Relaxed structures: P63/mmc MgMoN2(10-10) on Cm InGa3N4(010) [wurtzite (11-20)]

2 cells of MgMoN2(10-10) on 1 of InGa3N4(010), with [1-210] along [001]; the film is strained by +1.6% and −2.4% in the plane and +0.5% along its normal. The learned potential PET-MAD placed the film on the substrate, for up to three pairs of terminations. DFT then relaxed up to 6 Å on each side of the interface, with the rest of the substrate held and the rest of the film rigid, and the same atoms of each slab alone.

The strained slab of P63/mmc MgMoN2(10-10) alone (36 Mg, 36 Mo and 72 N atoms), relaxed in r2SCAN+rVV10:
144
Lattice="5.6767 0 0 0.0513 10.6655 0 0 0 38.4" pbc="T T F"
Mo 0.228 7.109 7.552
Mo 3.066 7.109 7.552
N 1.645 5.809 8.262
N 4.483 5.809 8.262
N 1.65 8.409 8.262
N 4.488 8.409 8.262
Mg 0.217 4.412 9.079
Mg 3.056 4.412 9.079
Mg 0.239 9.806 9.08
Mg 3.077 9.806 9.08
N 1.615 0.449 9.927
N 4.453 0.449 9.927
N 1.629 3.104 9.927
N 4.467 3.104 9.927
Mo 1.647 7.109 9.969
Mo 4.486 7.109 9.969
Mo 0.203 1.776 10.685
Mo 3.041 1.776 10.685
N 0.225 5.823 10.794
N 3.064 5.823 10.794
N 0.231 8.395 10.793
N 3.069 8.395 10.793
Mg 1.635 4.421 11.599
Mg 4.473 4.421 11.599
Mg 1.66 9.797 11.599
Mg 4.498 9.797 11.599
N 0.199 0.492 12.436
N 3.038 0.492 12.436
N 0.206 3.06 12.435
N 3.044 3.06 12.435
Mo 0.228 7.109 12.469
Mo 3.067 7.109 12.469
Mo 1.622 1.776 13.278
Mo 4.46 1.776 13.278
N 1.644 5.807 13.3
N 4.483 5.807 13.3
N 1.65 8.412 13.3
N 4.489 8.412 13.3
Mg 0.216 4.443 14.133
Mg 3.055 4.443 14.133
Mg 0.24 9.775 14.134
Mg 3.079 9.775 14.134
N 1.617 0.476 14.981
N 4.455 0.476 14.981
N 1.627 3.077 14.979
N 4.465 3.077 14.979
Mo 1.647 7.109 14.976
Mo 4.486 7.109 14.976
Mo 0.203 1.777 15.82
Mo 3.041 1.777 15.82
N 0.225 5.809 15.816
N 3.063 5.809 15.816
N 0.232 8.41 15.818
N 3.07 8.41 15.818
Mg 1.636 4.443 16.663
Mg 4.474 4.443 16.663
Mg 1.659 9.775 16.664
Mg 4.498 9.775 16.664
N 0.198 0.476 17.511
N 3.036 0.476 17.511
N 0.207 3.077 17.509
N 3.046 3.077 17.509
Mo 0.228 7.109 17.506
Mo 3.067 7.109 17.506
N 1.644 5.809 18.346
N 4.482 5.809 18.346
N 1.651 8.41 18.348
N 4.489 8.41 18.348
Mo 1.622 1.777 18.35
Mo 4.46 1.777 18.35
Mg 0.216 4.443 19.193
Mg 3.055 4.443 19.193
Mg 0.24 9.775 19.194
Mg 3.079 9.775 19.194
N 1.617 0.476 20.041
N 4.455 0.476 20.041
N 1.627 3.077 20.039
N 4.465 3.077 20.039
Mo 1.647 7.109 20.036
Mo 4.486 7.109 20.036
Mo 0.203 1.777 20.88
Mo 3.041 1.777 20.88
N 0.225 5.809 20.876
N 3.063 5.809 20.876
N 0.232 8.41 20.878
N 3.07 8.41 20.878
Mg 1.636 4.443 21.723
Mg 4.474 4.443 21.723
Mg 1.659 9.775 21.724
Mg 4.498 9.775 21.724
N 0.198 0.476 22.572
N 3.036 0.476 22.572
N 0.207 3.077 22.569
N 3.046 3.077 22.569
Mo 0.228 7.109 22.566
Mo 3.067 7.109 22.566
Mo 1.622 1.777 23.41
Mo 4.46 1.777 23.41
N 1.644 5.809 23.406
N 4.482 5.809 23.406
N 1.651 8.41 23.408
N 4.489 8.41 23.408
Mg 0.216 4.443 24.253
Mg 3.055 4.443 24.253
Mg 0.24 9.775 24.254
Mg 3.079 9.775 24.254
N 1.617 0.476 25.102
N 4.455 0.476 25.102
N 1.627 3.077 25.099
N 4.465 3.077 25.099
Mo 1.647 7.109 25.096
Mo 4.486 7.109 25.096
Mo 0.203 1.776 25.918
Mo 3.042 1.776 25.918
N 0.226 5.831 25.924
N 3.064 5.831 25.924
N 0.233 8.388 25.926
N 3.071 8.388 25.926
Mg 1.635 4.47 26.78
Mg 4.473 4.47 26.78
Mg 1.661 9.75 26.781
Mg 4.5 9.75 26.781
N 0.199 0.483 27.586
N 3.037 0.483 27.586
N 0.205 3.07 27.585
N 3.043 3.07 27.585
Mo 0.231 7.109 27.692
Mo 3.07 7.109 27.692
Mo 1.622 1.776 28.397
Mo 4.46 1.776 28.397
N 1.639 5.791 28.459
N 4.477 5.791 28.459
N 1.653 8.426 28.46
N 4.492 8.426 28.46
Mg 0.213 4.49 29.305
Mg 3.051 4.49 29.305
Mg 0.243 9.731 29.305
Mg 3.081 9.731 29.305
N 1.618 0.457 30.135
N 4.456 0.457 30.135
N 1.623 3.094 30.13
N 4.462 3.094 30.13
Mo 0.198 1.776 30.777
Mo 3.037 1.776 30.777
